Relaxed surfaces of Sc13N15 (P4/mmm)

Miller indices refer to the conventional cell with roughly a = 3.2 Å, c = 33.0 Å. A slab's termination, or an adsorbate's site, needn't be the most stable one. Unless it was free, the lattice is the bulk crystal's, which may come from another functional.

A (001) slab (15 N and 13 Sc atoms), relaxed in r2SCAN with the first 20 atoms held:
28
Lattice="3.1689 0 0 0 3.1689 0 0 0 45.4302" pbc="T T F"
Sc 0 0 11.917
N 1.584 1.584 11.919
N 0 0 14.171
Sc 1.584 1.584 14.171
Sc 0 0 16.424
N 1.584 1.584 16.424
N 0 0 18.678
Sc 1.584 1.584 18.678
Sc 0 0 20.931
N 1.584 1.584 20.931
N 0 0 23.184
Sc 1.584 1.584 23.184
Sc 0 0 25.438
N 1.584 1.584 25.438
N 0 0 27.691
Sc 1.584 1.584 27.691
Sc 0 0 29.945
N 1.584 1.584 29.943
N 0 0 32.205
Sc 1.584 1.584 32.201
Sc 0 0 7.467
N 1.584 1.584 7.462
N 0 0 9.653
Sc 1.584 1.584 9.659
Sc 0 0 34.411
N 1.584 1.584 34.405
N 0 0 36.891
N 0 0 37.987

A (110) slab (75 N and 65 Sc atoms), relaxed in r2SCAN:
140
Lattice="4.4815 0 0 0 32.9981 0 0 0 23.8629" pbc="T T F"
N 2.241 15.95 7.099
N 2.241 17.048 7.099
N 0 0 7.473
Sc 2.241 0 7.48
Sc 0 2.234 7.481
N 2.241 2.234 7.474
N 0 4.467 7.475
Sc 2.241 4.468 7.481
Sc 0 6.704 7.487
N 2.241 6.704 7.48
N 0 8.926 7.488
Sc 2.241 8.932 7.494
Sc 0 11.173 7.511
N 2.241 11.182 7.503
Sc 0 21.825 7.511
N 2.241 21.816 7.503
N 0 24.072 7.488
Sc 2.241 24.066 7.494
Sc 0 26.294 7.487
N 2.241 26.294 7.48
N 0 28.531 7.475
Sc 2.241 28.53 7.481
Sc 0 30.764 7.481
N 2.241 30.764 7.474
N 0 13.302 7.575
Sc 2.241 13.305 7.584
N 0 19.696 7.575
Sc 2.241 19.693 7.584
N 0 15.949 9.637
N 0 17.049 9.637
Sc 0 0 9.673
N 2.241 0 9.668
N 0 2.233 9.668
Sc 2.241 2.233 9.673
Sc 0 4.467 9.675
N 2.241 4.467 9.669
N 0 6.698 9.672
Sc 2.241 6.698 9.677
Sc 0 8.939 9.686
N 2.241 8.937 9.678
N 0 11.173 9.701
Sc 2.241 11.165 9.715
Sc 0 13.411 9.695
N 2.241 13.391 9.69
Sc 0 19.587 9.695
N 2.241 19.607 9.69
N 0 21.825 9.701
Sc 2.241 21.833 9.715
Sc 0 24.059 9.686
N 2.241 24.061 9.678
N 0 26.3 9.672
Sc 2.241 26.3 9.677
Sc 0 28.532 9.675
N 2.241 28.531 9.669
N 0 30.765 9.668
Sc 2.241 30.765 9.673
N 0 0 11.931
Sc 2.241 0 11.931
Sc 0 2.233 11.931
N 2.241 2.233 11.931
N 0 4.464 11.931
Sc 2.241 4.464 11.931
Sc 0 6.7 11.931
N 2.241 6.702 11.931
N 0 8.928 11.931
Sc 2.241 8.928 11.931
Sc 0 11.196 11.931
N 2.241 11.199 11.931
N 0 13.398 11.931
Sc 2.241 13.411 11.931
N 2.241 15.949 11.931
N 2.241 17.049 11.931
N 0 19.6 11.931
Sc 2.241 19.587 11.931
Sc 0 21.802 11.931
N 2.241 21.799 11.931
N 0 24.07 11.931
Sc 2.241 24.07 11.931
Sc 0 26.298 11.931
N 2.241 26.296 11.931
N 0 28.534 11.931
Sc 2.241 28.534 11.931
Sc 0 30.765 11.931
N 2.241 30.765 11.931
Sc 2.241 11.165 14.148
Sc 2.241 21.833 14.148
Sc 0 0 14.19
N 2.241 0 14.195
N 0 2.233 14.195
Sc 2.241 2.233 14.19
Sc 0 4.467 14.188
N 2.241 4.467 14.194
N 0 6.698 14.191
Sc 2.241 6.698 14.186
Sc 0 8.939 14.177
N 2.241 8.937 14.185
N 0 11.173 14.162
Sc 0 13.411 14.168
N 2.241 13.391 14.173
N 0 15.949 14.226
N 0 17.049 14.226
Sc 0 19.587 14.168
N 2.241 19.607 14.173
N 0 21.825 14.162
Sc 0 24.059 14.177
N 2.241 24.061 14.185
N 0 26.3 14.191
Sc 2.241 26.3 14.186
Sc 0 28.532 14.188
N 2.241 28.531 14.194
N 0 30.765 14.195
Sc 2.241 30.765 14.19
N 0 13.302 16.288
Sc 2.241 13.305 16.279
N 0 19.696 16.288
Sc 2.241 19.693 16.279
N 0 0 16.39
Sc 2.241 0 16.383
Sc 0 2.234 16.382
N 2.241 2.234 16.389
N 0 4.467 16.388
Sc 2.241 4.468 16.382
Sc 0 6.704 16.376
N 2.241 6.704 16.383
N 0 8.926 16.375
Sc 2.241 8.932 16.368
Sc 0 11.173 16.352
N 2.241 11.182 16.359
Sc 0 21.825 16.352
N 2.241 21.816 16.359
N 0 24.072 16.375
Sc 2.241 24.066 16.368
Sc 0 26.294 16.376
N 2.241 26.294 16.383
N 0 28.531 16.388
Sc 2.241 28.53 16.382
Sc 0 30.764 16.382
N 2.241 30.764 16.389
N 2.241 15.95 16.764
N 2.241 17.048 16.764

A (111) slab (75 N and 65 Sc atoms), relaxed in r2SCAN with the first 52 atoms held:
140
Lattice="4.4815 0 0 2.2407 33.0741 0 0 0 25.9107" pbc="T T F"
N 2.241 4.193 10.904
Sc 4.481 4.193 10.904
Sc 2.241 6.441 11.057
N 4.481 6.441 11.057
N 2.241 8.687 11.209
Sc 4.481 8.69 11.21
Sc 2.241 10.94 11.362
N 4.481 10.944 11.363
N 2.241 13.139 11.512
Sc 4.481 13.146 11.512
N 4.481 15.609 11.679
N 4.481 16.706 11.754
N 2.241 19.176 11.922
Sc 4.481 19.169 11.921
Sc 2.241 21.375 12.071
N 4.481 21.371 12.071
N 2.241 23.628 12.224
Sc 4.481 23.626 12.224
Sc 2.241 25.874 12.377
N 4.481 25.874 12.377
N 2.241 28.122 12.529
Sc 4.481 28.122 12.529
Sc 2.241 30.37 12.682
N 4.481 30.371 12.682
N 2.241 32.619 12.834
Sc 4.481 32.619 12.834
N 2.241 1.793 12.987
Sc 4.481 1.793 12.987
Sc 2.241 4.041 13.14
N 4.481 4.041 13.14
N 2.241 6.289 13.292
Sc 4.481 6.289 13.292
Sc 2.241 8.538 13.445
N 4.481 8.535 13.445
N 2.241 10.792 13.598
Sc 4.481 10.788 13.598
Sc 2.241 12.995 13.748
N 4.481 12.988 13.747
N 2.241 15.457 13.915
N 2.241 16.555 13.99
Sc 2.241 19.017 14.157
N 4.481 19.024 14.157
N 2.241 21.219 14.306
Sc 4.481 21.223 14.307
Sc 2.241 23.474 14.459
N 4.481 23.476 14.46
N 2.241 25.722 14.612
Sc 4.481 25.722 14.612
Sc 2.241 27.97 14.765
N 4.481 27.971 14.765
N 2.241 30.219 14.917
Sc 4.481 30.219 14.917
N 2.241 19.621 7.566
Sc 4.481 19.647 7.577
Sc 2.241 21.749 7.666
N 4.481 21.737 7.656
N 2.241 23.984 7.798
Sc 4.481 23.982 7.807
N 4.481 26.204 7.945
Sc 2.241 26.205 7.954
N 2.241 28.445 8.094
Sc 4.481 28.443 8.102
N 4.481 30.686 8.247
Sc 2.241 30.684 8.254
N 2.241 32.93 8.4
Sc 4.481 32.927 8.407
N 2.241 2.101 8.557
Sc 4.481 2.097 8.564
Sc 2.241 4.34 8.722
N 4.481 4.343 8.714
N 2.241 6.586 8.869
Sc 4.481 6.582 8.877
Sc 2.241 8.815 9.029
N 4.481 8.813 9.021
N 2.241 11.071 9.172
Sc 4.481 11.062 9.178
N 2.241 15.723 9.156
N 2.241 16.808 9.337
Sc 2.241 13.192 9.393
N 4.481 13.184 9.383
Sc 2.241 19.342 9.671
N 4.481 19.377 9.672
N 2.241 21.577 9.847
Sc 4.481 21.579 9.869
Sc 2.241 23.805 9.99
N 4.481 23.812 9.979
Sc 4.481 26.049 10.138
N 2.241 26.051 10.13
Sc 2.241 28.288 10.285
N 4.481 28.29 10.278
N 2.241 30.533 10.429
Sc 4.481 30.531 10.436
Sc 2.241 32.775 10.589
N 4.481 32.777 10.583
Sc 2.241 1.946 10.745
N 4.481 1.947 10.738
Sc 2.241 32.464 15.077
N 4.481 32.461 15.084
Sc 2.241 1.633 15.232
N 4.481 1.631 15.238
N 2.241 3.874 15.391
Sc 4.481 3.877 15.384
Sc 2.241 6.115 15.532
N 4.481 6.113 15.54
N 2.241 8.354 15.69
Sc 4.481 8.359 15.68
Sc 2.241 10.585 15.804
N 4.481 10.589 15.821
N 2.241 12.793 15.994
Sc 4.481 12.821 15.991
N 4.479 15.351 16.349
N 2.241 18.977 16.287
Sc 4.481 18.97 16.277
N 4.479 16.434 16.542
Sc 2.241 21.101 16.492
N 4.481 21.091 16.497
Sc 4.481 23.349 16.64
N 2.241 23.35 16.648
Sc 2.241 25.582 16.792
N 4.481 25.577 16.8
Sc 4.481 27.826 16.945
N 2.241 27.822 16.953
Sc 2.241 30.068 17.1
N 4.481 30.062 17.108
N 2.241 32.305 17.266
Sc 4.481 32.311 17.258
N 2.241 1.476 17.421
Sc 4.481 1.48 17.414
Sc 2.241 3.722 17.567
N 4.481 3.716 17.574
N 2.241 5.957 17.724
Sc 4.481 5.96 17.716
Sc 2.241 8.186 17.864
N 4.482 8.179 17.87
N 2.24 10.421 18.017
Sc 4.481 10.417 18.005
Sc 2.239 12.537 18.089
N 4.483 12.544 18.096
N 2.21 14.722 19.249
N 2.196 15.752 19.623

A (112) slab (75 N and 65 Sc atoms), relaxed in r2SCAN with the first 58 atoms held:
140
Lattice="4.4815 0 0 0 33.301 0 0 0 27.4098" pbc="T T F"
N 0 32.396 11.485
Sc 2.241 32.396 11.485
N 0 16.291 11.559
Sc 0 1.328 11.788
N 2.241 1.328 11.788
Sc 0 18.736 11.891
N 2.241 18.743 11.892
N 0 3.561 12.091
Sc 2.241 3.561 12.091
N 0 20.924 12.188
Sc 2.241 20.928 12.188
Sc 0 5.794 12.394
N 2.241 5.794 12.394
Sc 0 23.163 12.492
N 2.241 23.165 12.492
N 0 8.025 12.697
Sc 2.241 8.027 12.698
N 0 25.396 12.795
Sc 2.241 25.396 12.795
Sc 0 10.263 13.001
N 2.241 10.266 13.002
Sc 0 27.629 13.098
N 2.241 27.629 13.098
N 0 12.447 13.298
Sc 2.241 12.454 13.299
N 0 29.862 13.402
Sc 2.241 29.862 13.402
N 2.241 14.899 13.631
Sc 0 32.095 13.705
N 2.241 32.095 13.705
N 2.241 15.99 13.779
N 0 1.027 14.008
Sc 2.241 1.027 14.008
N 0 18.442 14.112
Sc 2.241 18.435 14.111
Sc 0 3.26 14.311
N 2.241 3.259 14.311
Sc 0 20.626 14.409
N 2.241 20.622 14.408
N 0 5.493 14.615
Sc 2.241 5.492 14.615
N 0 22.864 14.713
Sc 2.241 22.861 14.712
Sc 0 7.726 14.918
N 2.241 7.723 14.918
Sc 0 25.095 15.016
N 2.241 25.095 15.016
N 0 9.965 15.222
Sc 2.241 9.961 15.222
N 0 27.328 15.319
Sc 2.241 27.327 15.319
N 2.241 12.145 15.518
Sc 0 12.152 15.519
Sc 0 29.56 15.622
N 2.241 29.56 15.622
N 0 14.598 15.851
N 0 31.793 15.925
Sc 2.241 31.793 15.925
Sc 0 19.513 7.588
N 2.241 19.489 7.575
N 0 21.591 7.809
Sc 2.241 21.602 7.818
Sc 0 23.819 8.109
N 2.241 23.822 8.1
N 0 26.026 8.397
Sc 2.241 26.026 8.405
N 2.241 15.6 8.677
Sc 0 28.248 8.704
N 2.241 28.252 8.696
N 0 30.477 9.001
Sc 2.241 30.472 9.008
N 2.241 16.623 9.07
Sc 0 32.697 9.317
N 2.241 32.703 9.31
N 0 1.628 9.615
Sc 2.241 1.623 9.622
N 0 19.097 9.661
Sc 2.241 19.068 9.659
Sc 0 3.851 9.925
N 2.241 3.856 9.918
Sc 0 21.283 10.005
N 2.241 21.283 9.985
N 0 6.086 10.221
Sc 2.241 6.081 10.229
N 0 23.501 10.266
Sc 2.241 23.494 10.276
Sc 0 8.299 10.531
N 2.241 8.298 10.522
Sc 0 25.722 10.574
N 2.241 25.725 10.566
N 0 10.544 10.827
Sc 2.241 10.534 10.83
N 0 27.947 10.864
Sc 2.241 27.945 10.872
Sc 0 12.647 11.192
N 2.241 12.641 11.177
Sc 0 30.171 11.176
N 2.241 30.174 11.168
N 0 15.218 11.311
N 0 15.67 16.098
Sc 0 0.718 16.234
N 2.241 0.715 16.242
Sc 0 18.241 16.218
N 2.241 18.248 16.233
N 0 2.942 16.546
Sc 2.241 2.944 16.538
N 0 20.345 16.583
Sc 2.241 20.355 16.58
Sc 0 5.166 16.836
N 2.241 5.164 16.844
Sc 0 22.589 16.879
N 2.241 22.59 16.888
N 0 7.388 17.144
Sc 2.241 7.395 17.134
N 0 24.802 17.189
Sc 2.241 24.808 17.181
Sc 0 9.606 17.405
N 2.241 9.605 17.425
Sc 0 27.037 17.484
N 2.241 27.033 17.492
N 0 11.792 17.749
Sc 2.241 11.821 17.751
N 0 29.26 17.794
Sc 2.241 29.266 17.787
Sc 0 31.493 18.093
N 2.241 31.487 18.1
N 2.241 14.265 18.339
N 0 0.412 18.409
Sc 2.241 0.417 18.402
Sc 0 2.641 18.706
N 2.241 2.637 18.713
N 2.241 15.289 18.733
N 0 4.862 19.013
Sc 2.241 4.863 19.005
Sc 0 7.07 19.3
N 2.241 7.066 19.31
N 0 9.298 19.6
Sc 2.241 9.287 19.592
Sc 0 11.376 19.822
N 2.241 11.4 19.835

A (113) slab (75 N and 65 Sc atoms), relaxed in r2SCAN with the first 84 atoms held:
140
Lattice="4.4815 0 0 2.2407 33.6758 0 0 0 29.7769" pbc="T T F"
N 2.241 18.237 11.843
Sc 4.481 18.23 11.841
Sc 2.241 7.491 11.94
N 4.481 7.488 11.94
N 2.241 29.679 11.887
Sc 4.481 29.679 11.887
Sc 2.241 20.396 12.283
N 4.481 20.393 12.282
Sc 2.241 31.887 12.337
N 4.481 31.887 12.337
N 2.241 9.705 12.391
Sc 4.481 9.701 12.391
N 2.241 22.609 12.733
Sc 4.481 22.607 12.733
Sc 2.241 0.419 12.786
N 4.481 0.419 12.786
Sc 2.241 11.868 12.832
N 4.481 11.861 12.831
N 2.241 2.627 13.236
Sc 4.481 2.627 13.236
Sc 2.241 24.815 13.183
N 4.481 24.815 13.183
N 2.241 14.286 13.325
N 2.241 15.364 13.544
N 2.241 27.024 13.633
Sc 4.481 27.023 13.633
Sc 2.241 4.835 13.686
N 4.481 4.835 13.686
Sc 2.241 17.782 14.037
N 4.481 17.789 14.038
N 2.241 7.041 14.135
Sc 4.481 7.043 14.136
Sc 2.241 29.231 14.082
N 4.481 29.231 14.083
N 2.241 19.945 14.478
Sc 4.481 19.949 14.478
N 2.241 31.439 14.532
Sc 4.481 31.439 14.532
Sc 2.241 9.254 14.586
N 4.481 9.258 14.587
Sc 2.241 22.16 14.929
N 4.481 22.162 14.929
N 2.241 11.414 15.026
Sc 4.481 11.421 15.028
Sc 2.241 33.647 14.982
N 4.481 33.647 14.982
Sc 2.241 2.18 15.432
N 4.481 2.179 15.432
N 2.241 24.368 15.378
Sc 4.481 24.368 15.379
N 4.481 13.839 15.52
N 4.481 14.917 15.74
Sc 2.241 26.576 15.828
N 4.481 26.576 15.828
N 2.241 4.388 15.882
Sc 4.481 4.388 15.882
N 2.241 17.342 16.234
Sc 4.481 17.335 16.233
Sc 2.241 6.596 16.332
N 4.481 6.594 16.331
N 2.241 28.784 16.278
Sc 4.481 28.784 16.278
Sc 2.241 19.502 16.674
N 4.481 19.498 16.673
Sc 2.241 30.992 16.728
N 4.481 30.992 16.728
N 2.241 8.81 16.783
Sc 4.481 8.806 16.782
N 2.241 21.715 17.125
Sc 4.481 21.712 17.124
Sc 2.241 10.973 17.223
N 4.481 10.966 17.222
N 2.241 33.2 17.178
Sc 4.481 33.2 17.178
N 2.241 1.732 17.628
Sc 4.481 1.732 17.628
Sc 2.241 23.921 17.574
N 4.481 23.921 17.574
N 2.241 13.391 17.716
N 2.241 14.47 17.936
N 2.241 26.129 18.024
Sc 4.481 26.129 18.024
Sc 2.241 3.94 18.077
N 4.481 3.94 18.077
N 2.241 19.252 7.602
Sc 4.481 19.261 7.615
Sc 2.241 21.345 7.956
N 4.481 21.337 7.958
N 2.241 23.548 8.394
Sc 4.481 23.543 8.4
Sc 2.241 25.729 8.842
N 4.481 25.729 8.835
N 2.241 27.93 9.283
Sc 4.481 27.928 9.289
Sc 2.241 18.732 9.655
N 4.481 18.729 9.657
Sc 2.241 30.126 9.744
N 4.481 30.128 9.737
N 2.241 20.885 10.106
Sc 4.481 20.897 10.124
N 2.241 32.329 10.188
Sc 4.481 32.327 10.196
Sc 2.241 23.084 10.54
N 4.481 23.085 10.533
N 2.241 0.859 10.637
Sc 4.481 0.857 10.646
N 2.241 25.284 10.979
Sc 4.481 25.285 10.987
Sc 2.241 3.064 11.094
N 4.481 3.065 11.086
Sc 2.241 27.482 11.433
N 4.481 27.482 11.424
N 2.241 5.276 11.528
Sc 4.481 5.272 11.54
Sc 2.241 28.348 18.425
N 4.481 28.342 18.434
N 2.241 6.123 18.533
Sc 4.481 6.13 18.522
Sc 2.241 8.314 18.94
N 2.241 30.55 18.877
Sc 4.481 30.555 18.87
N 4.481 8.315 18.959
Sc 2.241 32.76 19.318
N 4.481 32.754 19.325
N 2.241 10.474 19.425
Sc 4.481 10.497 19.424
Sc 2.241 1.287 19.766
N 4.481 1.28 19.773
N 2.241 3.477 20.226
Sc 4.481 3.483 20.218
N 4.481 12.872 20.211
Sc 2.241 5.664 20.667
N 4.481 5.655 20.671
N 4.481 13.862 20.683
N 2.241 7.853 21.115
Sc 4.481 7.851 21.102
Sc 2.241 9.935 21.469
N 4.481 9.943 21.477
N 2.241 11.706 23.176
N 2.241 12.561 23.861

A (113) slab (75 N and 65 Sc atoms), relaxed in r2SCAN with the first 74 atoms held:
140
Lattice="4.4815 0 0 2.2407 33.6758 0 0 0 29.0646" pbc="T T F"
N 2.241 18.237 11.843
Sc 4.481 18.23 11.841
Sc 2.241 7.491 11.94
N 4.481 7.488 11.94
N 2.241 29.679 11.887
Sc 4.481 29.679 11.887
Sc 2.241 20.396 12.283
N 4.481 20.393 12.282
Sc 2.241 31.887 12.337
N 4.481 31.887 12.337
N 2.241 9.705 12.391
Sc 4.481 9.701 12.391
N 2.241 22.609 12.733
Sc 4.481 22.607 12.733
Sc 2.241 0.419 12.786
N 4.481 0.419 12.786
Sc 2.241 11.868 12.832
N 4.481 11.861 12.831
N 2.241 2.627 13.236
Sc 4.481 2.627 13.236
Sc 2.241 24.815 13.183
N 4.481 24.815 13.183
N 2.241 14.286 13.325
N 2.241 15.364 13.544
N 2.241 27.024 13.633
Sc 4.481 27.023 13.633
Sc 2.241 4.835 13.686
N 4.481 4.835 13.686
Sc 2.241 17.782 14.037
N 4.481 17.789 14.038
N 2.241 7.041 14.135
Sc 4.481 7.043 14.136
Sc 2.241 29.231 14.082
N 4.481 29.231 14.083
N 2.241 19.945 14.478
Sc 4.481 19.949 14.478
N 2.241 31.439 14.532
Sc 4.481 31.439 14.532
Sc 2.241 9.254 14.586
N 4.481 9.258 14.587
Sc 2.241 22.16 14.929
N 4.481 22.162 14.929
N 2.241 11.414 15.026
Sc 4.481 11.421 15.028
Sc 2.241 33.647 14.982
N 4.481 33.647 14.982
Sc 2.241 2.18 15.432
N 4.481 2.179 15.432
N 2.241 24.368 15.378
Sc 4.481 24.368 15.379
N 4.481 13.839 15.52
N 4.481 14.917 15.74
Sc 2.241 26.576 15.828
N 4.481 26.576 15.828
N 2.241 4.388 15.882
Sc 4.481 4.388 15.882
N 2.241 17.342 16.234
Sc 4.481 17.335 16.233
Sc 2.241 6.596 16.332
N 4.481 6.594 16.331
N 2.241 28.784 16.278
Sc 4.481 28.784 16.278
Sc 2.241 19.502 16.674
N 4.481 19.498 16.673
Sc 2.241 30.992 16.728
N 4.481 30.992 16.728
N 2.241 8.81 16.783
Sc 4.481 8.806 16.782
N 2.241 21.715 17.125
Sc 4.481 21.712 17.124
Sc 2.241 10.973 17.223
N 4.481 10.966 17.222
N 2.241 33.2 17.178
Sc 4.481 33.2 17.178
N 2.241 19.262 7.596
Sc 4.481 19.274 7.608
N 4.481 21.348 7.955
Sc 2.241 21.355 7.954
Sc 4.481 23.547 8.401
N 2.241 23.554 8.395
Sc 2.241 25.732 8.842
N 4.481 25.734 8.835
N 2.241 27.934 9.284
Sc 4.481 27.929 9.289
Sc 2.241 18.745 9.65
N 4.481 18.744 9.646
Sc 2.241 30.126 9.744
N 4.481 30.131 9.737
N 2.241 20.89 10.105
Sc 4.481 20.9 10.126
N 2.241 32.332 10.189
Sc 4.481 32.327 10.196
Sc 2.241 23.087 10.541
N 4.481 23.089 10.532
N 2.241 0.862 10.638
Sc 4.481 0.857 10.646
N 4.481 14.833 10.641
N 2.241 25.286 10.98
Sc 4.481 25.286 10.988
Sc 2.241 3.063 11.094
N 4.481 3.067 11.087
N 4.481 15.835 11.084
Sc 2.241 27.483 11.434
N 4.481 27.484 11.425
N 2.241 5.277 11.529
Sc 4.481 5.272 11.54
Sc 2.241 23.931 17.525
N 4.481 23.926 17.535
N 2.241 1.717 17.639
Sc 4.481 1.72 17.63
N 2.241 13.378 17.881
N 2.241 26.136 17.977
Sc 4.481 26.14 17.971
Sc 2.241 3.917 18.075
N 4.481 3.914 18.083
N 2.241 14.404 18.267
Sc 2.241 28.346 18.419
N 4.481 28.341 18.426
N 2.241 6.11 18.531
Sc 4.481 6.118 18.521
Sc 2.241 8.307 18.936
N 2.241 30.546 18.875
Sc 4.481 30.552 18.868
N 4.481 8.305 18.957
N 4.481 32.747 19.327
Sc 2.241 32.753 19.32
N 2.241 10.46 19.429
Sc 4.481 10.488 19.431
Sc 2.241 1.273 19.775
N 4.481 1.268 19.781
N 2.241 3.467 20.228
Sc 4.481 3.469 20.22
N 4.481 12.845 20.279
N 4.481 5.646 20.669
Sc 2.241 5.65 20.661
N 4.481 13.815 20.79
N 2.241 7.85 21.109
Sc 4.481 7.84 21.099
Sc 2.241 9.907 21.468
N 4.481 9.931 21.484
